Relaxed point defects in CoGeTe (Pbca)

Each is one defect in a periodic cell, named by the atoms that it adds and removes. Nearby atoms may have rearranged, and its site needn't be the most stable one. Unless it was free, the lattice is the bulk crystal's, which may come from another functional.

Te in place of one Ge atom (Co64Ge63Te65, charge +2), relaxed in r2SCAN:
192
Lattice="-12.337 0 11.1276 -12.337 0 -11.1276 0 -12.4158 11.1276" pbc="T T T"
Te -13.07 -0.061 -7.522
Co -12.337 -2.421 -6.802
Ge -10.256 -1.405 -6.335
Ge -14.413 -4.815 -4.804
Ge -13.378 -1.736 -4.828
Ge -7.17 -1.709 -4.802
Co -12.337 -3.795 -4.331
Co -15.425 -0.691 -4.334
Co -9.248 -0.687 -4.332
Te -11.601 -6.149 -3.605
Te -9.981 -3.051 -3.617
Te -16.158 -3.05 -3.609
Te -8.516 -6.157 -1.95
Te -13.07 -3.071 -1.961
Te -6.895 -3.051 -1.955
Te -19.238 -3.044 -1.955
Te -13.068 -9.253 -1.949
Te -14.689 -6.153 -1.949
Co -12.343 -0.717 -1.258
Co -12.336 -6.893 -1.229
Co -15.421 -3.794 -1.227
Co -9.245 -3.801 -1.234
Co -18.503 -0.686 -1.232
Co -6.157 -0.692 -1.232
Ge -10.258 -7.916 -0.76
Ge -17.497 -4.812 -0.759
Ge -11.315 -4.822 -0.754
Ge -16.437 -1.715 -0.76
Ge -10.235 -1.732 -0.782
Ge -4.083 -1.708 -0.763
Ge -14.411 -10.711 0.766
Ge -13.345 -7.608 0.762
Ge -7.18 -7.604 0.764
Ge -20.579 -4.497 0.764
Ge -14.418 -4.515 0.767
Ge -8.244 -4.505 0.766
Ge -19.518 -1.396 0.76
Ge -13.368 -1.434 0.779
Ge -7.169 -1.403 0.763
Ge -1.009 -1.4 0.76
Co -12.334 -11.732 1.233
Co -15.42 -8.624 1.234
Co -9.252 -8.625 1.233
Co -18.505 -5.522 1.234
Co -12.334 -5.523 1.235
Co -6.169 -5.521 1.235
Co -21.59 -2.415 1.231
Co -15.427 -2.423 1.233
Co -9.256 -2.41 1.226
Co -3.084 -2.419 1.23
Te -11.603 -9.373 1.954
Te -16.156 -6.269 1.954
Te -9.982 -6.269 1.955
Te -17.78 -3.164 1.959
Te -11.604 -3.166 1.957
Te -5.435 -3.164 1.957
Te -22.321 -0.06 1.954
Te -16.164 -0.068 1.961
Te -9.963 -0.063 1.985
Te -3.811 -0.063 1.953
Te -14.688 -9.372 3.61
Te -8.519 -9.369 3.61
Te -19.237 -6.268 3.613
Te -13.069 -6.263 3.606
Te -6.902 -6.266 3.611
Te -20.853 -3.165 3.609
Te -14.691 -3.165 3.614
Te -8.522 -3.162 3.609
Te -2.353 -3.168 3.607
Te -19.239 -0.061 3.61
Te -13.072 -0.066 3.632
Te -6.897 -0.064 3.616
Co -15.424 -11.733 4.328
Co -9.251 -11.73 4.331
Co -18.506 -8.625 4.335
Co -12.337 -8.624 4.333
Co -6.171 -8.623 4.334
Co -21.589 -5.521 4.333
Co -15.423 -5.52 4.328
Co -9.253 -5.519 4.331
Co -3.086 -5.523 4.333
Co -18.507 -2.417 4.334
Co -12.339 -2.414 4.331
Co -6.174 -2.419 4.332
Ge -17.499 -10.712 4.803
Ge -11.329 -10.707 4.781
Ge -16.434 -7.604 4.801
Ge -10.26 -7.602 4.801
Ge -4.103 -7.601 4.812
Ge -23.666 -4.503 4.801
Ge -17.499 -4.503 4.804
Ge -11.329 -4.502 4.804
Ge -5.163 -4.503 4.802
Ge -16.434 -1.403 4.811
Ge -10.261 -1.403 4.817
Ge -4.101 -1.402 4.801
Ge -20.575 -11.019 6.333
Ge -14.421 -11.018 6.311
Ge -8.231 -11.018 6.313
Ge -19.51 -7.914 6.33
Ge -13.346 -7.885 6.292
Ge -7.17 -7.905 6.322
Ge -1.01 -7.91 6.344
Ge -20.571 -4.814 6.322
Ge -14.411 -4.805 6.319
Ge -8.239 -4.801 6.316
Ge -13.344 -1.709 6.336
Ge -7.177 -1.708 6.327
Co -18.502 -10 6.8
Co -12.343 -9.993 6.794
Co -6.167 -9.998 6.795
Co -21.585 -6.893 6.804
Co -15.422 -6.891 6.794
Co -9.248 -6.886 6.798
Co -3.088 -6.894 6.805
Co -18.502 -3.793 6.799
Co -12.335 -3.791 6.797
Co -6.166 -3.791 6.796
Co -15.42 -0.687 6.797
Co -9.25 -0.686 6.802
Te -11.614 -12.381 7.429
Te -17.775 -12.358 7.518
Te -5.43 -12.357 7.514
Te -22.32 -9.253 7.524
Te -16.161 -9.252 7.506
Te -3.815 -9.254 7.521
Te -9.972 -9.235 7.496
Te -17.773 -6.148 7.521
Te -11.604 -6.144 7.513
Te -5.437 -6.145 7.519
Te -16.152 -3.047 7.519
Te -9.984 -3.044 7.518
Te -13.148 -9.162 9.091
Te -20.855 -12.357 9.179
Te -14.701 -12.366 9.16
Te -8.477 -12.373 9.157
Te -2.349 -12.357 9.175
Te -19.236 -9.253 9.177
Te -6.88 -9.254 9.169
Te -14.7 -6.138 9.175
Te -8.508 -6.134 9.167
Te -13.069 -3.042 9.175
Co -21.586 -10.001 9.901
Co -15.406 -10.001 9.899
Co -9.21 -9.984 9.893
Co -3.084 -10 9.902
Co -18.504 -6.895 9.899
Co -12.336 -6.902 9.896
Co -6.171 -6.899 9.896
Co -15.419 -3.793 9.898
Co -9.252 -3.791 9.898
Co -12.337 -0.685 9.896
Te -11.381 -10.992 10.347
Ge -23.661 -11.019 10.37
Ge -17.497 -11.017 10.368
Ge -5.144 -11.032 10.379
Ge -16.431 -7.909 10.374
Ge -10.221 -7.858 10.374
Ge -4.086 -7.912 10.37
Ge -17.495 -4.81 10.372
Ge -11.33 -4.802 10.369
Ge -10.26 -1.704 10.365
Ge -20.582 -10.711 11.895
Ge -14.456 -10.71 11.93
Ge -8.218 -10.699 11.916
Ge -13.354 -7.598 11.899
Ge -7.171 -7.603 11.898
Ge -14.412 -4.503 11.894
Co -18.502 -11.73 12.362
Co -12.348 -11.723 12.403
Co -6.161 -11.734 12.367
Co -15.424 -8.62 12.365
Co -9.246 -8.619 12.364
Co -12.334 -5.526 12.361
Te -17.775 -9.369 13.085
Te -5.431 -9.371 13.087
Te -16.157 -6.262 13.085
Te -9.981 -6.258 13.087
Te -11.605 -3.163 13.081
Te -11.606 -9.324 13.158
Te -13.072 -6.267 14.746
Te -14.693 -9.366 14.753
Te -8.513 -9.368 14.751
Co -15.422 -11.732 15.456
Co -9.249 -11.728 15.468
Co -12.339 -8.618 15.484
Ge -17.498 -10.708 15.928
Ge -10.263 -7.601 15.948
Ge -11.318 -10.706 15.952
Ge -14.411 -11.019 17.455
Co -12.337 -10 17.93
Te -11.604 -12.358 18.65

Ge in place of one Te atom (Co64Ge65Te63, charge -2), relaxed in r2SCAN:
192
Lattice="-12.337 0 11.1276 -12.337 0 -11.1276 0 -12.4158 11.1276" pbc="T T T"
Te -13.072 -0.065 -7.513
Co -12.345 -2.415 -6.781
Ge -10.309 -1.367 -6.264
Ge -14.406 -4.799 -4.813
Ge -7.196 -1.707 -4.805
Ge -13.21 -1.594 -4.71
Co -12.337 -3.8 -4.336
Co -15.414 -0.697 -4.33
Co -9.271 -0.672 -4.322
Te -11.604 -6.147 -3.609
Te -16.137 -3.042 -3.621
Te -10.005 -3.008 -3.615
Te -13.071 -9.254 -1.956
Te -14.69 -6.15 -1.955
Te -8.522 -6.149 -1.954
Te -19.234 -3.046 -1.957
Te -13.064 -3.042 -1.966
Te -6.903 -3.044 -1.961
Co -12.339 -6.895 -1.231
Co -15.418 -3.793 -1.23
Co -9.255 -3.792 -1.236
Co -18.504 -0.688 -1.233
Co -12.347 -0.704 -1.246
Co -6.173 -0.685 -1.234
Ge -10.261 -7.913 -0.762
Ge -17.493 -4.809 -0.759
Ge -11.332 -4.808 -0.763
Ge -16.411 -1.696 -0.773
Ge -10.276 -1.703 -0.788
Ge -4.096 -1.706 -0.758
Ge -13.351 -1.392 0.742
Ge -14.416 -10.711 0.765
Ge -13.341 -7.613 0.764
Ge -7.178 -7.606 0.757
Ge -20.586 -4.499 0.769
Ge -14.412 -4.497 0.761
Ge -8.251 -4.499 0.757
Ge -19.514 -1.4 0.76
Ge -7.188 -1.394 0.752
Ge -1.008 -1.4 0.764
Co -12.339 -11.732 1.232
Co -15.422 -8.627 1.23
Co -9.253 -8.621 1.23
Co -18.508 -5.522 1.232
Co -12.339 -5.525 1.232
Co -6.173 -5.521 1.23
Co -21.592 -2.414 1.23
Co -15.421 -2.416 1.23
Co -9.258 -2.416 1.222
Co -3.085 -2.415 1.235
Te -9.992 -0.059 1.944
Te -11.605 -9.374 1.965
Te -16.152 -6.267 1.953
Te -9.986 -6.263 1.955
Te -17.773 -3.16 1.953
Te -11.608 -3.162 1.954
Te -5.44 -3.158 1.955
Te -22.327 -0.058 1.962
Te -16.154 -0.06 1.951
Te -3.816 -0.055 1.96
Te -14.685 -9.377 3.618
Te -8.528 -9.372 3.616
Te -19.241 -6.264 3.612
Te -13.074 -6.268 3.612
Te -6.904 -6.27 3.61
Te -20.872 -3.15 3.621
Te -14.69 -3.161 3.611
Te -8.522 -3.161 3.607
Te -2.348 -3.155 3.626
Te -19.246 -0.061 3.611
Te -13.07 -0.058 3.605
Te -6.9 -0.057 3.609
Co -15.417 -11.735 4.335
Co -9.269 -11.724 4.335
Co -18.507 -8.624 4.333
Co -12.335 -8.622 4.324
Co -6.17 -8.626 4.333
Co -21.594 -5.521 4.332
Co -15.427 -5.521 4.331
Co -9.257 -5.523 4.332
Co -3.09 -5.522 4.328
Co -18.506 -2.419 4.332
Co -12.337 -2.415 4.335
Co -6.169 -2.414 4.334
Ge -17.49 -10.709 4.809
Ge -16.43 -7.609 4.811
Ge -10.269 -7.613 4.814
Ge -4.097 -7.604 4.807
Ge -23.667 -4.49 4.807
Ge -17.503 -4.499 4.802
Ge -11.333 -4.503 4.799
Ge -5.162 -4.498 4.801
Ge -16.437 -1.397 4.809
Ge -10.263 -1.396 4.805
Ge -4.087 -1.401 4.82
Ge -11.349 -10.751 4.886
Ge -14.331 -11.08 6.339
Ge -20.575 -11.021 6.319
Ge -8.247 -11.033 6.326
Ge -19.509 -7.91 6.327
Ge -13.345 -7.932 6.326
Ge -7.182 -7.925 6.328
Ge -1.004 -7.911 6.325
Ge -20.591 -4.795 6.328
Ge -14.409 -4.817 6.321
Ge -8.243 -4.816 6.323
Ge -13.342 -1.708 6.325
Ge -7.169 -1.702 6.33
Co -18.505 -9.998 6.794
Co -12.33 -9.997 6.812
Co -6.168 -10.005 6.794
Co -21.588 -6.894 6.798
Co -15.417 -6.896 6.799
Co -9.253 -6.901 6.8
Co -3.082 -6.893 6.794
Co -18.503 -3.79 6.793
Co -12.336 -3.794 6.795
Co -6.167 -3.793 6.793
Co -15.414 -0.687 6.798
Co -9.251 -0.686 6.798
Te -17.767 -12.356 7.518
Te -5.434 -12.363 7.519
Ge -11.585 -12.35 7.515
Te -22.322 -9.256 7.517
Te -16.135 -9.275 7.508
Te -10.001 -9.292 7.518
Te -3.817 -9.254 7.514
Te -11.604 -6.153 7.518
Te -5.437 -6.15 7.516
Te -17.771 -6.148 7.516
Te -16.153 -3.049 7.517
Te -9.984 -3.047 7.516
Te -20.857 -12.357 9.176
Te -14.653 -12.358 9.155
Te -8.556 -12.358 9.151
Te -2.352 -12.362 9.175
Te -19.237 -9.257 9.171
Te -13.068 -9.264 9.167
Te -6.905 -9.257 9.171
Te -8.523 -6.156 9.177
Te -14.69 -6.15 9.174
Te -13.068 -3.047 9.172
Co -21.592 -9.999 9.9
Co -15.42 -10.005 9.899
Co -9.257 -10.005 9.894
Co -3.086 -10.003 9.896
Co -18.504 -6.894 9.894
Co -12.339 -6.895 9.896
Co -6.167 -6.893 9.896
Co -15.422 -3.789 9.9
Co -9.254 -3.793 9.898
Co -12.337 -0.687 9.896
Ge -11.342 -11.073 10.28
Ge -23.665 -11.019 10.372
Ge -17.489 -11.027 10.366
Ge -5.164 -11.021 10.363
Ge -16.426 -7.922 10.356
Ge -10.269 -7.93 10.36
Ge -4.089 -7.915 10.363
Ge -17.5 -4.808 10.365
Ge -11.328 -4.813 10.369
Ge -10.259 -1.706 10.368
Ge -20.589 -10.712 11.896
Ge -14.408 -10.713 11.884
Ge -8.255 -10.715 11.882
Ge -13.345 -7.61 11.884
Ge -7.179 -7.605 11.887
Ge -14.416 -4.498 11.897
Co -18.509 -11.732 12.359
Co -12.338 -11.726 12.359
Co -6.173 -11.73 12.357
Co -15.422 -8.625 12.358
Co -9.254 -8.625 12.356
Co -12.34 -5.523 12.359
Te -17.776 -9.373 13.083
Te -11.605 -9.377 13.073
Te -5.439 -9.371 13.084
Te -16.157 -6.267 13.078
Te -9.989 -6.267 13.082
Te -11.605 -3.161 13.09
Te -14.691 -9.369 14.738
Te -8.523 -9.367 14.736
Te -13.072 -6.264 14.737
Co -15.425 -11.73 15.459
Co -9.256 -11.729 15.457
Co -12.338 -8.623 15.458
Ge -17.505 -10.715 15.929
Ge -11.334 -10.709 15.924
Ge -10.266 -7.602 15.934
Ge -14.41 -11.019 17.448
Co -12.336 -10 17.92
Te -11.604 -12.357 18.645
